La2Pd6Al (R-3m)

The starting structure is a guess, made by putting other elements into another crystal's structure, and relaxing or resizing it with learned potentials.

How was it computed?
Structure relaxed by r2SCAN in the program VASP. Relaxed separately: PBEsol (VASP) and the machine-learned potential PET-OMat-S.

Computing times, on virtual CPUs of a shared Intel Xeon server
Method | k-points | One run
r2SCAN (VASP) | 6×6×6 | not given
r2SCAN (GPAW) | 6×6×6 | 26 min on 8 CPUs
PBEsol (VASP) | 6×6×6 | not given
r2SCAN-L (VASP) | 6×6×6 | not given
HLE17 (VASP) | 6×6×6 | not given
PET-OMat-S | n/a | under 1 s on 1 CPU
One run is the wall time to compute the 9-atom cell from scratch, at fixed geometry with those k-points, plus any analysis of its bands, orbitals and charges, which differs between methods.

The density of states is a broadened average over interpolated bands, and can be 20% or more from the value at the Fermi level itself.

Where are the atoms?
The crystal is trigonal (R-3m). Its primitive cell in JSON:
{"lattice_angstrom": [[2.9132, 1.682, 5.8492], [-2.9132, 1.682, 5.8492], [0.0, -3.3639, 5.8492]], "species": ["Al", "Pd", "Pd", "Pd", "Pd", "Pd", "Pd", "La", "La"], "fractional": [[0.0, 0.0, 0.0], [0.7273, 0.2409, 0.7273], [0.2727, 0.7591, 0.2727], [0.7273, 0.7273, 0.2409], [0.2727, 0.2727, 0.7591], [0.2409, 0.7273, 0.7273], [0.7591, 0.2727, 0.2727], [0.2642, 0.2642, 0.2642], [0.7358, 0.7358, 0.7358]]}

What is known of its stability?
At 0 K, PET-OMat-S finds no imaginary vibration in a supercell of 72 atoms.

What does the calculation predict?
Method | Formation energy (eV/atom) | Volume per atom (Å³) | Bulk modulus (GPa) | Density of states at E_F (states/eV per atom)
r2SCAN | −0.909 | 19.11 | n/a | 0.32
PBEsol | −0.841 | 18.53 | n/a | 0.34
PET-OMat-S | −0.882 | 19.45 | 104 | n/a

It has no band gap in r2SCAN, and the states at the Fermi level are mainly Pd d and Pd p. HLE17 in the program VASP disagrees on the density of states at E_F, giving 0.76 states/eV per atom. PBEsol in the program GPAW has no result, as it didn't converge within the allowed steps.